Relaxed structures from a DFT study of Mg on B's site at the intrinsic stacking fault on (111) in BN (F-43m)

They can include metastable forms and reference structures, such as a clean host or a free molecule. Learned potentials proposed many of the starting structures, and made any amorphous part.

A guest at one site (B131MgN132, charge -1), relaxed in r2SCAN:
264
Lattice="7.6573 -4.4209 0 0 8.8419 0 0 0 22.9619" pbc="T T T"
N 3.829 -2.211 1.536
N 6.381 -2.21 1.536
N 0.002 0.001 1.533
N 2.553 0 1.537
N 5.103 0.001 1.533
N 1.277 2.21 1.537
N 3.828 2.21 1.537
N 6.382 2.211 1.536
N 0 4.421 1.536
N 2.553 4.419 1.533
N 5.106 4.421 1.536
N 1.277 6.63 1.536
B 5.105 -2.948 2.061
B 1.277 -0.737 2.061
B 3.828 -0.737 2.061
B 6.377 -0.735 2.058
B 0.001 1.474 2.061
B 2.553 1.473 2.065
B 5.104 1.474 2.061
B 1.277 3.683 2.061
B 3.829 3.683 2.061
B 6.385 3.686 2.058
B 0 5.894 2.061
B 2.553 5.89 2.058
N 5.105 -2.948 3.615
N 1.278 -0.738 3.612
N 3.827 -0.738 3.612
N 6.373 -0.732 3.605
N 0 1.475 3.612
N 2.553 1.473 3.619
N 5.105 1.475 3.612
N 1.275 3.683 3.612
N 3.831 3.683 3.612
N 6.39 3.689 3.605
N 0 5.894 3.615
N 2.553 5.884 3.605
B 6.385 -3.681 4.14
B 5.1 -1.472 4.14
B 7.644 -1.466 4.129
B 1.277 0.737 4.148
B 3.828 0.737 4.148
B 6.377 0.74 4.14
B 2.553 2.946 4.148
B 5.118 2.955 4.129
B 1.275 5.152 4.14
B 3.83 5.152 4.14
B 0.006 7.37 4.14
B 2.553 7.353 4.129
N 6.386 -3.677 5.694
N 5.096 -1.473 5.694
N 7.628 -1.457 5.66
N 1.274 0.735 5.7
N 3.832 0.735 5.7
N 6.376 0.744 5.694
N 2.553 2.95 5.7
N 5.135 2.964 5.66
N 1.272 5.149 5.694
N 3.833 5.149 5.694
N 2.553 7.334 5.66
N 0.01 7.368 5.694
B 6.368 -2.201 6.218
B 2.553 -0.05 6.217
B 0.008 0.004 6.226
B 5.097 0.004 6.226
B 7.643 0.006 6.218
B 1.233 2.235 6.217
B 3.872 2.235 6.217
B 6.394 2.22 6.218
B 2.553 4.411 6.226
B 5.12 4.427 6.218
B 1.278 6.615 6.218
B 3.827 6.615 6.218
N 2.553 -0.237 7.701
N 1.072 2.328 7.701
N 4.034 2.328 7.701
N 6.338 -2.198 7.786
N 0.011 0.006 7.783
N 5.094 0.006 7.783
N 7.625 0.031 7.786
N 6.425 2.223 7.786
N 2.553 4.408 7.783
N 5.138 4.452 7.786
N 1.266 6.587 7.786
N 3.84 6.587 7.786
B 5.105 -2.948 8.303
B 7.625 -2.913 8.288
B 3.815 -0.782 8.288
B 6.362 -0.726 8.306
Mg 2.553 1.473 8.319
B 5.137 1.508 8.288
B 1.231 3.695 8.288
B 3.875 3.695 8.288
B 6.401 3.695 8.306
B 0 5.894 8.303
B 2.553 5.871 8.306
B 1.29 8.06 8.288
N 5.105 -2.948 9.882
N 1.283 -0.74 9.884
N 3.822 -0.74 9.884
N 6.374 -0.733 9.881
N 0.001 1.481 9.884
N 5.104 1.481 9.884
N 1.271 3.68 9.884
N 3.835 3.68 9.884
N 6.388 3.688 9.881
N 0 5.894 9.882
N 2.553 5.886 9.881
N 2.553 1.473 10.138
B 6.386 -3.68 10.401
B 5.099 -1.472 10.401
B 7.656 -1.473 10.403
B 6.377 0.741 10.401
B 5.106 2.948 10.403
B 1.275 5.152 10.401
B 3.831 5.152 10.401
B 0.006 7.369 10.401
B 2.553 7.367 10.403
B 1.284 0.741 10.455
B 3.821 0.741 10.455
B 2.553 2.938 10.455
N 2.553 -1.472 11.995
N 5.107 -1.476 11.992
N 1.255 0.724 12.036
N 3.85 0.724 12.036
N 6.384 0.736 11.992
N 0.002 2.946 11.995
N 5.104 2.946 11.995
N 7.656 2.945 11.992
N 2.553 2.972 12.036
N 1.276 5.16 11.992
N 3.83 5.16 11.992
N 6.379 5.157 11.992
B 7.652 -2.951 12.527
B 5.105 -2.948 12.511
B 3.835 -0.741 12.527
B 6.383 -0.738 12.512
B 2.553 1.473 12.535
B 5.111 1.47 12.527
B 1.276 3.691 12.527
B 3.829 3.691 12.527
B 6.379 3.683 12.512
B 0 5.894 12.511
B 2.553 5.897 12.512
B 1.271 8.101 12.527
N 5.105 -2.948 14.097
N 7.653 -2.945 14.107
N 3.829 -0.742 14.107
N 6.38 -0.736 14.098
N 2.553 1.473 14.111
N 5.11 1.476 14.107
N 1.272 3.687 14.107
N 3.833 3.687 14.107
N 6.383 3.685 14.098
N 0 5.894 14.097
N 2.553 5.893 14.098
N 1.276 8.1 14.107
B 6.38 -3.684 14.617
B 5.105 -1.475 14.617
B 7.655 -1.472 14.62
B 1.275 0.736 14.622
B 3.831 0.736 14.622
B 6.383 0.737 14.617
B 2.553 2.949 14.622
B 5.108 2.949 14.62
B 1.275 5.158 14.617
B 3.83 5.158 14.617
B 0 7.367 14.617
B 2.553 7.365 14.62
N 5.106 -1.475 16.184
N 1.276 0.736 16.186
N 3.83 0.736 16.186
N 6.382 0.736 16.184
N -0.001 2.948 16.186
N 2.553 2.948 16.186
N 5.106 2.948 16.186
N 1.276 5.159 16.184
N 3.829 5.159 16.184
N 6.38 5.157 16.184
N -0.001 7.367 16.184
N 2.553 7.367 16.186
B 3.829 -2.211 16.701
B 6.381 -2.211 16.701
B 2.553 -0.001 16.701
B 5.106 -0.001 16.701
B 1.276 2.211 16.701
B 3.829 2.211 16.701
B 6.382 2.21 16.701
B 0 4.421 16.701
B 2.553 4.422 16.7
B 5.105 4.421 16.701
B 1.276 6.631 16.701
B -0.001 8.841 16.701
N 3.829 -2.211 18.264
N 6.381 -2.211 18.264
N 0 -0.001 18.264
N 2.553 0 18.264
N 5.106 -0.001 18.264
N 1.276 2.21 18.264
N 3.829 2.21 18.264
N 6.381 2.21 18.264
N 0 4.421 18.265
N 2.553 4.421 18.264
N 5.105 4.421 18.265
N 1.276 6.631 18.265
B 5.105 -2.948 18.783
B 1.276 -0.737 18.782
B 3.829 -0.737 18.782
B 6.382 -0.737 18.782
B 0 1.473 18.782
B 2.553 1.473 18.782
B 5.105 1.473 18.782
B 1.276 3.684 18.782
B 3.829 3.684 18.782
B 6.381 3.684 18.782
B 0 5.894 18.783
B 2.553 5.895 18.782
N 5.105 -2.948 20.343
N 1.276 -0.737 20.343
N 3.829 -0.737 20.343
N 6.381 -0.737 20.343
N 0 1.473 20.343
N 2.553 1.473 20.342
N 5.105 1.473 20.343
N 1.277 3.684 20.343
N 3.829 3.684 20.343
N 6.381 3.684 20.343
N 0 5.894 20.343
N 2.553 5.894 20.343
B 6.381 -3.684 20.863
B 2.553 -1.474 20.863
B 5.105 -1.474 20.863
B 1.277 0.737 20.863
B 3.829 0.737 20.863
B 6.381 0.737 20.863
B 0 2.947 20.863
B 2.553 2.947 20.863
B 5.105 2.947 20.863
B 1.276 5.158 20.863
B 3.829 5.158 20.863
B 0 7.368 20.863
N 6.381 -3.684 22.42
N 2.553 -1.474 22.421
N 5.105 -1.474 22.42
N 1.277 0.737 22.42
N 3.828 0.737 22.42
N 6.381 0.737 22.42
N 0 2.947 22.421
N 2.553 2.947 22.42
N 5.105 2.947 22.421
N 1.276 5.157 22.42
N 3.829 5.157 22.42
N 0 7.368 22.42
B 3.829 -2.211 22.943
B 6.381 -2.211 22.943
B 0.001 0 22.942
B 2.553 0 22.944
B 5.104 0 22.942
B 1.277 2.21 22.944
B 3.829 2.21 22.944
B 6.382 2.21 22.943
B 0 4.421 22.943
B 2.553 4.42 22.942
B 5.105 4.421 22.943
B 1.276 6.631 22.943

A guest at one site (B131MgN132, charge -1), relaxed in r2SCAN:
264
Lattice="7.6573 -4.4209 0 0 8.8419 0 0 0 22.9619" pbc="T T T"
N 2.553 -0.236 1.449
N 1.073 2.328 1.449
N 4.033 2.328 1.449
N 6.338 -2.198 1.534
N 0.011 0.006 1.53
N 5.094 0.006 1.53
N 7.625 0.031 1.534
N 6.425 2.223 1.534
N 2.553 4.408 1.53
N 5.138 4.452 1.534
N 1.266 6.587 1.534
N 3.84 6.587 1.534
B 7.626 -2.914 2.035
B 3.815 -0.782 2.035
B 5.137 1.507 2.035
B 1.231 3.694 2.035
B 3.874 3.694 2.035
B 1.29 8.06 2.035
B 5.105 -2.948 2.051
B 6.362 -0.726 2.053
Mg 2.553 1.473 2.074
B 6.401 3.695 2.053
B 0 5.894 2.051
B 2.553 5.871 2.053
N 5.105 -2.948 3.631
N 1.283 -0.74 3.631
N 3.823 -0.74 3.631
N 6.375 -0.733 3.628
N 0.001 1.48 3.631
N 5.104 1.48 3.631
N 1.271 3.68 3.631
N 3.834 3.68 3.631
N 6.388 3.688 3.628
N 0 5.894 3.631
N 2.553 5.886 3.628
N 2.553 1.473 3.894
B 6.386 -3.681 4.145
B 5.1 -1.472 4.145
B 6.377 0.74 4.145
B -0.001 2.947 4.144
B 5.106 2.947 4.144
B 1.276 5.152 4.145
B 3.83 5.152 4.145
B 0.006 7.37 4.145
B 2.553 7.367 4.144
B 1.284 0.741 4.201
B 3.822 0.741 4.201
B 2.553 2.938 4.201
N 5.107 -1.475 5.724
N 6.383 0.735 5.724
N -0.001 2.947 5.724
N 5.106 2.947 5.724
N 7.656 2.946 5.724
N 1.276 5.159 5.724
N 3.829 5.159 5.724
N 6.38 5.156 5.724
N 2.553 7.367 5.724
N 1.254 0.723 5.768
N 3.852 0.723 5.768
N 2.553 2.973 5.768
B 3.83 -2.21 6.236
B 6.381 -2.212 6.236
B 6.381 2.209 6.236
B 0.001 4.421 6.236
B 5.104 4.421 6.236
B 1.275 6.632 6.236
B 2.553 -0.004 6.255
B 5.113 -0.005 6.255
B 1.273 2.212 6.255
B 3.832 2.212 6.255
B 2.553 4.429 6.255
B 7.65 4.416 6.255
N 3.83 -2.21 7.81
N 6.382 -2.212 7.81
N 2.553 -0.003 7.821
N 5.113 -0.005 7.822
N 1.274 2.211 7.821
N 3.831 2.211 7.821
N 6.381 2.209 7.81
N 0.001 4.421 7.81
N 2.553 4.429 7.822
N 5.104 4.421 7.81
N 7.65 4.416 7.822
N 1.276 6.632 7.81
B 5.105 -2.948 8.324
B 7.655 -2.949 8.329
B 3.831 -0.739 8.329
B 6.384 -0.739 8.329
B 2.553 1.473 8.33
B 5.108 1.472 8.329
B 1.276 3.686 8.329
B 3.829 3.686 8.329
B 6.378 3.682 8.329
B 0 5.894 8.324
B 2.553 5.898 8.329
B 1.274 8.103 8.329
N 5.105 -2.948 9.893
N 7.656 -2.948 9.895
N 3.83 -0.738 9.895
N 6.384 -0.739 9.895
N 2.553 1.473 9.896
N 5.106 1.473 9.895
N 1.276 3.685 9.895
N 3.829 3.685 9.895
N 6.379 3.682 9.895
N 0 5.894 9.893
N 2.553 5.897 9.895
N 1.275 8.104 9.895
B 2.553 -1.474 10.416
B 5.106 -1.475 10.415
B 1.276 0.736 10.415
B 3.83 0.736 10.415
B 6.382 0.736 10.415
B 0.001 2.947 10.416
B 2.553 2.948 10.415
B 5.105 2.947 10.416
B 1.276 5.158 10.415
B 3.829 5.158 10.415
B 6.38 5.157 10.415
B -0.001 7.367 10.415
N 6.381 -3.685 11.991
N 2.553 -1.474 11.991
N 5.106 -1.474 11.991
N 1.276 0.736 11.991
N 3.829 0.736 11.991
N 6.382 0.736 11.991
N 0.001 2.947 11.991
N 2.553 2.947 11.991
N 5.105 2.947 11.991
N 1.276 5.158 11.991
N 3.829 5.158 11.991
N 0 7.368 11.99
B 5.105 -2.948 12.516
B 1.276 -0.737 12.517
B 3.829 -0.737 12.517
B 6.382 -0.737 12.517
B 0 1.473 12.517
B 2.553 1.473 12.516
B 5.105 1.473 12.517
B 1.277 3.684 12.517
B 3.829 3.684 12.517
B 6.381 3.684 12.517
B 0 5.894 12.516
B 2.553 5.894 12.517
N 5.105 -2.948 14.088
N 1.276 -0.737 14.088
N 3.829 -0.737 14.088
N 6.381 -0.737 14.088
N 0 1.473 14.088
N 2.553 1.473 14.087
N 5.105 1.473 14.088
N 1.277 3.684 14.088
N 3.829 3.684 14.088
N 6.381 3.684 14.088
N 0 5.894 14.088
N 2.553 5.894 14.088
B 6.381 -3.684 14.612
B 2.553 -1.474 14.612
B 5.105 -1.474 14.612
B 1.277 0.737 14.611
B 3.829 0.737 14.611
B 6.381 0.736 14.612
B 0 2.947 14.612
B 2.553 2.947 14.611
B 5.105 2.947 14.612
B 1.276 5.157 14.612
B 3.829 5.157 14.612
B 0 7.368 14.612
N 6.381 -3.684 16.167
N 2.553 -1.474 16.168
N 5.105 -1.474 16.167
N 1.277 0.737 16.167
N 3.828 0.737 16.167
N 6.381 0.737 16.167
N 0 2.947 16.168
N 2.553 2.946 16.167
N 5.105 2.947 16.168
N 1.276 5.157 16.167
N 3.829 5.157 16.167
N 0 7.368 16.167
B 3.829 -2.211 16.691
B 6.381 -2.211 16.691
B 0.001 0 16.69
B 2.553 0 16.691
B 5.104 0 16.69
B 1.277 2.21 16.691
B 3.829 2.21 16.691
B 6.382 2.21 16.691
B 0 4.421 16.691
B 2.553 4.42 16.69
B 5.105 4.421 16.691
B 1.276 6.631 16.691
N 6.381 -2.21 18.245
N 0.002 0.001 18.242
N 2.553 0 18.246
N 5.103 0.001 18.242
N 1.277 2.21 18.246
N 3.828 2.21 18.246
N 6.382 2.21 18.245
N 0 4.421 18.245
N 2.553 4.418 18.242
N 5.106 4.421 18.245
N 1.277 6.63 18.245
N 3.829 6.63 18.245
B 5.105 -2.948 18.771
B 1.277 -0.737 18.771
B 3.828 -0.737 18.771
B 6.377 -0.735 18.768
B 0.001 1.473 18.771
B 2.553 1.473 18.774
B 5.104 1.473 18.771
B 1.277 3.683 18.771
B 3.829 3.683 18.771
B 6.385 3.686 18.768
B 0 5.894 18.771
B 2.553 5.89 18.768
N 5.105 -2.948 20.324
N 1.278 -0.739 20.321
N 3.827 -0.739 20.321
N 6.373 -0.732 20.315
N 0 1.475 20.321
N 2.553 1.473 20.329
N 5.105 1.475 20.321
N 1.275 3.683 20.321
N 3.831 3.683 20.321
N 6.39 3.689 20.315
N 0 5.894 20.324
N 2.553 5.884 20.315
B 6.385 -3.681 20.849
B 5.1 -1.472 20.849
B 7.644 -1.466 20.839
B 6.377 0.74 20.849
B 5.118 2.954 20.839
B 1.275 5.152 20.849
B 3.83 5.152 20.849
B 0.005 7.37 20.849
B 2.553 7.353 20.839
B 1.277 0.737 20.858
B 3.828 0.737 20.858
B 2.553 2.946 20.858
N 6.386 -3.677 22.404
N 5.096 -1.474 22.404
N 7.628 -1.457 22.37
N 1.274 0.735 22.41
N 3.831 0.735 22.41
N 6.376 0.744 22.404
N 2.553 2.95 22.41
N 5.134 2.964 22.37
N 1.272 5.149 22.404
N 3.833 5.149 22.404
N 2.553 7.334 22.37
N 0.01 7.368 22.404
B 6.368 -2.201 22.928
B 0.008 0.004 22.935
B 2.553 -0.05 22.927
B 5.097 0.004 22.935
B 7.643 0.006 22.928
B 1.234 2.235 22.927
B 3.872 2.235 22.927
B 6.394 2.22 22.928
B 2.553 4.411 22.935
B 5.12 4.427 22.928
B 1.278 6.615 22.928
B 3.827 6.615 22.928

A guest at one site (B131MgN132, charge -1), relaxed in r2SCAN:
264
Lattice="7.6573 -4.4209 0 0 8.8419 0 0 0 22.9619" pbc="T T T"
N 3.822 -2.206 1.544
N 6.376 -2.214 1.547
N 2.552 0.007 1.547
N 5.105 0 1.547
N 1.282 2.207 1.547
N 3.836 2.214 1.544
N 6.388 2.208 1.547
N 0.001 4.413 1.544
N 2.553 4.421 1.547
N 5.106 4.428 1.547
N 1.271 6.629 1.547
N 0.001 0 1.81
B 5.104 -2.947 2.06
B 1.269 -0.733 2.117
B 3.825 -0.733 2.061
B 6.381 -0.742 2.061
B 0.001 1.465 2.117
B 2.554 1.474 2.06
B 5.111 1.476 2.061
B 1.278 3.679 2.061
B 3.834 3.688 2.061
B 6.389 3.688 2.117
B 0.001 5.894 2.06
B 2.548 5.897 2.061
N 5.104 -2.947 3.64
N 3.831 -0.738 3.64
N 6.382 -0.735 3.64
N 2.554 1.474 3.64
N 5.104 1.473 3.64
N 1.277 3.686 3.64
N 3.828 3.683 3.64
N 0.001 5.894 3.64
N 2.555 5.894 3.64
N 1.3 -0.75 3.684
N 0.001 1.5 3.684
N 6.359 3.671 3.684
B 6.378 -3.682 4.171
B 2.56 -1.478 4.171
B 5.106 -1.473 4.152
B 1.28 0.739 4.171
B 3.829 0.736 4.152
B 6.381 0.737 4.152
B 2.552 2.948 4.152
B 5.098 2.943 4.171
B 0.001 2.956 4.171
B 1.278 5.158 4.152
B 3.829 5.157 4.152
B 0.001 7.365 4.171
N 6.379 -3.683 5.737
N 2.561 -1.478 5.738
N 5.107 -1.473 5.726
N 1.279 0.738 5.737
N 3.829 0.736 5.726
N 6.381 0.738 5.726
N 2.552 2.947 5.726
N 5.098 2.943 5.738
N 0.001 2.956 5.738
N 1.277 5.159 5.726
N 3.83 5.157 5.726
N 0.001 7.365 5.737
B 3.832 -2.212 6.245
B 6.382 -2.208 6.246
B 0.001 0 6.247
B 2.555 -0.001 6.246
B 5.105 0 6.24
B 1.277 2.213 6.246
B 3.826 2.209 6.245
B 6.379 2.209 6.246
B 0.001 4.425 6.245
B 2.553 4.421 6.24
B 5.103 4.42 6.246
B 1.279 6.63 6.246
N 3.832 -2.212 7.812
N 6.381 -2.209 7.812
N 0.001 0 7.812
N 2.554 0 7.812
N 5.105 0 7.809
N 1.277 2.212 7.812
N 3.827 2.209 7.812
N 6.381 2.21 7.812
N 0.001 4.424 7.812
N 2.553 4.421 7.809
N 5.104 4.421 7.812
N 1.278 6.631 7.812
B 5.106 -2.947 8.328
B 1.277 -0.737 8.327
B 3.83 -0.737 8.326
B 6.382 -0.736 8.326
B 0.001 1.474 8.327
B 2.553 1.474 8.328
B 5.104 1.473 8.326
B 1.277 3.685 8.326
B 3.828 3.684 8.326
B 6.381 3.684 8.327
B 0.001 5.895 8.328
B 2.554 5.894 8.326
N 5.106 -2.947 9.89
N 1.277 -0.737 9.89
N 3.83 -0.737 9.89
N 6.382 -0.736 9.89
N 0.001 1.474 9.89
N 2.553 1.474 9.89
N 5.105 1.473 9.89
N 1.277 3.685 9.89
N 3.829 3.684 9.89
N 6.381 3.684 9.89
N 0.001 5.895 9.89
N 2.553 5.894 9.89
B 6.382 -3.684 10.413
B 2.553 -1.474 10.412
B 5.106 -1.474 10.413
B 1.277 0.737 10.413
B 3.829 0.737 10.413
B 6.382 0.737 10.413
B 0.001 2.948 10.412
B 2.553 2.947 10.413
B 5.105 2.947 10.412
B 1.277 5.158 10.413
B 3.829 5.158 10.413
B 0.001 7.368 10.413
N 6.382 -3.684 11.985
N 2.553 -1.474 11.985
N 5.105 -1.474 11.985
N 1.277 0.737 11.985
N 3.829 0.737 11.985
N 6.382 0.737 11.985
N 0.001 2.947 11.985
N 2.553 2.947 11.985
N 5.105 2.947 11.985
N 1.277 5.158 11.985
N 3.829 5.158 11.985
N 0.001 7.368 11.985
B 5.105 -2.947 12.513
B 1.277 -0.737 12.513
B 3.829 -0.737 12.513
B 6.382 -0.737 12.513
B 0.001 1.474 12.513
B 2.553 1.474 12.513
B 5.105 1.474 12.513
B 1.277 3.684 12.513
B 3.829 3.684 12.513
B 6.382 3.684 12.513
B 0.001 5.895 12.513
B 2.553 5.895 12.513
N 5.105 -2.947 14.082
N 1.276 -0.737 14.081
N 3.829 -0.737 14.081
N 6.382 -0.737 14.081
N 0.001 1.473 14.081
N 2.553 1.474 14.082
N 5.106 1.474 14.081
N 1.277 3.684 14.081
N 3.829 3.684 14.081
N 6.382 3.684 14.081
N 0.001 5.895 14.082
N 2.553 5.895 14.081
B 6.382 -3.684 14.608
B 2.552 -1.473 14.607
B 5.105 -1.473 14.608
B 1.276 0.737 14.608
B 3.829 0.737 14.608
B 6.381 0.737 14.608
B 0.001 2.946 14.607
B 2.553 2.948 14.608
B 5.106 2.948 14.607
B 1.277 5.158 14.608
B 3.829 5.158 14.608
B 0.001 7.369 14.608
N 6.382 -3.684 16.162
N 2.551 -1.473 16.158
N 5.105 -1.473 16.161
N 1.276 0.737 16.162
N 3.83 0.737 16.161
N 6.382 0.736 16.161
N 0 2.945 16.158
N 2.554 2.948 16.161
N 5.107 2.948 16.158
N 1.277 5.157 16.161
N 3.829 5.158 16.161
N 0 7.369 16.162
B 3.825 -2.208 16.683
B 6.382 -2.211 16.687
B 0 0 16.69
B 2.552 0 16.687
B 5.105 0 16.687
B 1.277 2.21 16.687
B 3.833 2.213 16.684
B 6.382 2.211 16.687
B 0 4.416 16.684
B 2.553 4.421 16.687
B 5.106 4.421 16.687
B 1.276 6.632 16.687
N 3.821 -2.206 18.231
N 6.38 -2.211 18.237
N 0 0 18.245
N 2.553 0.002 18.237
N 5.105 0 18.24
N 1.279 2.21 18.237
N 3.838 2.215 18.231
N 6.383 2.209 18.237
N 0 4.411 18.231
N 2.553 4.421 18.24
N 5.105 4.423 18.237
N 1.275 6.63 18.237
B 5.092 -2.94 18.755
B 1.276 -0.736 18.774
B 3.825 -0.733 18.765
B 6.38 -0.742 18.765
B 0 1.473 18.774
B 2.566 1.481 18.755
B 5.111 1.475 18.765
B 1.278 3.679 18.765
B 3.833 3.688 18.765
B 6.382 3.685 18.774
B 0 5.879 18.755
B 2.548 5.896 18.765
N 5.076 -2.93 20.286
N 1.279 -0.738 20.325
N 3.824 -0.729 20.32
N 6.377 -0.745 20.32
N 0 1.477 20.325
N 2.582 1.491 20.286
N 5.115 1.474 20.32
N 1.281 3.676 20.32
N 3.834 3.692 20.32
N 6.379 3.683 20.325
N 0 5.861 20.286
N 2.544 5.895 20.32
B 6.339 -3.659 20.843
B 5.09 -1.467 20.844
B 3.842 0.747 20.844
B 6.384 0.721 20.844
B 1.319 0.762 20.843
B 2.568 2.954 20.844
B 1.275 5.142 20.844
B 3.816 5.168 20.844
B 0.001 7.319 20.843
B 2.545 -1.469 20.851
B 0 2.938 20.851
B 5.113 2.952 20.851
N 6.178 -3.566 22.327
N 1.48 0.854 22.327
N 0.001 7.133 22.327
N 2.542 -1.467 22.408
N 5.073 -1.442 22.411
N 3.873 0.749 22.412
N 6.371 0.693 22.411
N 0 2.935 22.408
N 2.586 2.979 22.412
N 5.116 2.954 22.408
N 1.288 5.114 22.411
N 3.786 5.17 22.411
B 3.809 -2.199 22.931
B 6.336 -2.2 22.913
B 2.585 0.034 22.913
B 5.105 0 22.929
B 1.322 2.221 22.913
B 3.849 2.222 22.931
B 6.395 2.166 22.913
B 0.001 4.398 22.931
B 2.553 4.421 22.929
B 5.074 4.455 22.913
B 1.263 6.587 22.913
Mg 0 0 22.952
